Relaxed structures: P63/mmc PtSn(10-10) on R-3c AlF3(11-20)

3 cells of PtSn(10-10) on 2 of AlF3(11-20), with [1-213] along [2-201]; the film is strained by +1.3% and +0.8% in the plane and −0.9% along its normal. The learned potential PET-MAD placed the film on the substrate, for up to three pairs of terminations. DFT then relaxed up to 6 Å on each side of the interface, with the rest of the substrate held and the rest of the film rigid, and the same atoms of each slab alone.

The strained slab of P63/mmc PtSn(10-10) alone (24 Pt and 24 Sn atoms), relaxed in r2SCAN+rVV10:
48
Lattice="0.3954 6.9142 0 -9.9938 0 0 0 0 25.6" pbc="T T F"
Sn -7.42 1.394 6.639
Sn -3.957 3.699 6.639
Sn -0.493 6.003 6.639
Pt -4.911 1.386 7.618
Pt 0.065 1.401 7.618
Pt -6.466 3.706 7.618
Pt -1.447 3.691 7.618
Pt -7.978 5.996 7.618
Pt -3.003 6.011 7.618
Sn -2.423 1.394 8.661
Sn -8.954 3.699 8.661
Sn -5.49 6.004 8.661
Sn -9.15 0.243 9.951
Sn -5.687 2.547 9.951
Sn -2.224 4.852 9.951
Pt -6.649 0.231 11.032
Pt -1.658 0.254 11.032
Pt -3.186 2.536 11.032
Pt -8.188 2.558 11.032
Pt 0.277 4.841 11.032
Pt -4.725 4.863 11.032
Sn -4.153 0.243 12.194
Sn -0.69 2.547 12.194
Sn -7.221 4.852 12.194
Sn -7.419 1.395 13.406
Sn -3.956 3.7 13.406
Sn -0.493 6.005 13.406
Pt -4.921 1.394 14.551
Pt 0.076 1.393 14.553
Pt -6.454 3.697 14.553
Pt -1.458 3.699 14.551
Pt -7.988 6.003 14.551
Pt -2.991 6.002 14.553
Sn -2.423 1.395 15.698
Sn -8.953 3.7 15.698
Sn -5.49 6.005 15.698
Sn -9.152 0.24 16.919
Sn -5.688 2.545 16.919
Sn -2.225 4.85 16.919
Pt -1.648 0.226 18.015
Pt -6.665 0.255 18.02
Pt -8.179 2.53 18.015
Pt -3.201 2.56 18.02
Pt -4.716 4.835 18.015
Pt 0.262 4.865 18.02
Sn -4.155 0.24 19.032
Sn -0.692 2.545 19.032
Sn -7.223 4.849 19.032
